Relaxed structures: Fdd2 PtF4(010) on Fd-3m Si(110)

4 cells of PtF4(010) on 5 of Si(110), with [101] along [001]; the film is strained by +2.6% and −0.6% in the plane and −0.8% along its normal. The learned potential PET-MAD placed the film on the substrate, for up to three pairs of terminations. DFT then relaxed up to 6 Å on each side of the interface, with the rest of the substrate held and the rest of the film rigid, and the same atoms of each slab alone.

The strained slab of Fdd2 PtF4(010) alone (128 F and 32 Pt atoms), relaxed in r2SCAN+rVV10:
160
Lattice="0 5.431 0 -19.2015 0 0 0 0 33.6" pbc="T T F"
F -18.247 1.684 7.4
F -8.64 1.69 7.406
F -13.45 4.411 7.392
F -3.836 4.4 7.402
F -15.797 0.373 7.727
F -6.181 0.366 7.714
F -10.996 3.095 7.732
F -1.392 3.076 7.721
F -13.381 1.497 8.406
F -3.769 1.492 8.414
F -18.178 4.207 8.414
F -8.575 4.213 8.416
Pt -19.114 2.63 8.755
Pt -9.512 2.636 8.758
Pt -4.708 5.347 8.753
Pt -14.313 5.352 8.752
F -10.511 0.835 9.105
F -0.908 0.822 9.101
F -15.318 3.545 9.106
F -5.709 3.543 9.107
F -17.609 2.007 9.989
F -8.003 2.01 9.992
F -12.8 4.731 9.986
F -3.199 4.729 9.988
F -15.237 0.864 10.274
F -5.64 0.864 10.274
F -10.433 3.585 10.28
F -0.843 3.581 10.276
Pt -15.927 2.663 10.748
Pt -6.323 2.664 10.75
Pt -11.124 5.387 10.748
Pt -1.519 5.383 10.749
F -11.822 1.611 11.342
F -7.024 4.317 11.349
F -2.211 1.607 11.353
F -16.634 4.312 11.352
F -14.124 3.041 11.545
F -18.916 0.317 11.553
F -9.319 0.316 11.556
F -4.516 3.036 11.553
F -14.056 0.211 12.362
F -4.455 0.209 12.355
F -16.486 1.674 12.383
F -6.885 1.685 12.383
F -18.856 2.927 12.363
F -9.253 2.928 12.364
F -11.687 4.404 12.38
F -2.09 4.404 12.378
Pt -18.323 1.319 13.156
Pt -8.723 1.319 13.156
Pt -13.523 4.035 13.156
Pt -3.922 4.035 13.156
F -10.364 0.89 13.978
F -0.764 0.89 13.978
F -12.839 2.308 13.981
F -3.239 2.308 13.981
F -15.165 3.605 13.978
F -5.564 3.605 13.978
F -17.64 5.024 13.981
F -8.039 5.024 13.981
F -15.167 0.875 14.735
F -5.566 0.875 14.735
F -17.639 2.3 14.733
F -8.039 2.3 14.733
F -10.367 3.591 14.735
F -0.766 3.591 14.735
F -12.839 5.016 14.733
F -3.238 5.016 14.733
Pt -13.524 1.318 15.547
Pt -3.923 1.318 15.547
Pt -18.324 4.034 15.547
Pt -8.723 4.034 15.547
F -11.675 1.636 16.333
F -2.074 1.636 16.333
F -16.475 4.351 16.333
F -6.874 4.351 16.333
F -18.773 0.231 16.376
F -9.172 0.231 16.376
F -13.972 2.947 16.376
F -4.372 2.947 16.376
F -14.074 0.273 17.127
F -4.473 0.273 17.127
F -16.377 1.584 17.079
F -6.776 1.584 17.079
F -18.874 2.988 17.127
F -9.273 2.988 17.127
F -11.576 4.299 17.079
F -1.976 4.299 17.079
Pt -11.123 2.677 17.915
Pt -1.522 2.677 17.915
Pt -15.923 5.392 17.915
Pt -6.322 5.392 17.915
F -10.439 0.95 18.739
F -0.838 0.95 18.739
F -12.765 2.248 18.736
F -3.164 2.248 18.736
F -15.239 3.666 18.739
F -5.639 3.666 18.739
F -17.565 4.963 18.736
F -7.964 4.963 18.736
F -15.239 0.943 19.491
F -5.638 0.943 19.491
F -17.567 2.233 19.493
F -7.966 2.233 19.493
F -10.439 3.658 19.491
F -0.838 3.658 19.491
F -12.767 4.948 19.493
F -3.166 4.948 19.493
Pt -15.924 2.676 20.306
Pt -6.323 2.676 20.306
Pt -11.123 5.391 20.306
Pt -1.523 5.391 20.306
F -11.712 1.554 21.107
F -2.111 1.554 21.107
F -16.512 4.27 21.107
F -6.911 4.27 21.107
F -18.938 0.297 21.24
F -9.337 0.297 21.24
F -14.137 3.012 21.24
F -4.537 3.012 21.24
F -16.524 1.617 21.866
F -6.923 1.617 21.866
F -11.723 4.332 21.866
F -2.123 4.332 21.866
F -14.216 0.252 22.316
F -4.615 0.252 22.316
F -19.016 2.967 22.316
F -9.415 2.967 22.316
Pt -18.263 1.292 22.824
Pt -8.663 1.292 22.824
Pt -13.463 4.008 22.824
Pt -3.862 4.008 22.824
F -12.659 2.25 23.313
F -3.059 2.25 23.313
F -17.46 4.965 23.313
F -7.859 4.965 23.313
F -10.177 0.774 23.928
F -0.577 0.774 23.928
F -14.978 3.489 23.928
F -5.377 3.489 23.928
F -17.364 2.111 24.383
F -7.763 2.111 24.383
F -12.563 4.827 24.383
F -2.962 4.827 24.383
Pt -11.952 1.315 24.959
Pt -2.352 1.315 24.959
Pt -16.753 4.031 24.959
Pt -7.152 4.031 24.959
F -16.138 0.22 25.679
F -6.537 0.22 25.679
F -13.641 1.532 25.694
F -4.04 1.532 25.694
F -11.337 2.936 25.679
F -1.737 2.936 25.679
F -18.442 4.247 25.694
F -8.841 4.247 25.694
F -11.229 0.392 26.393
F -1.628 0.392 26.393
F -16.029 3.107 26.393
F -6.428 3.107 26.393
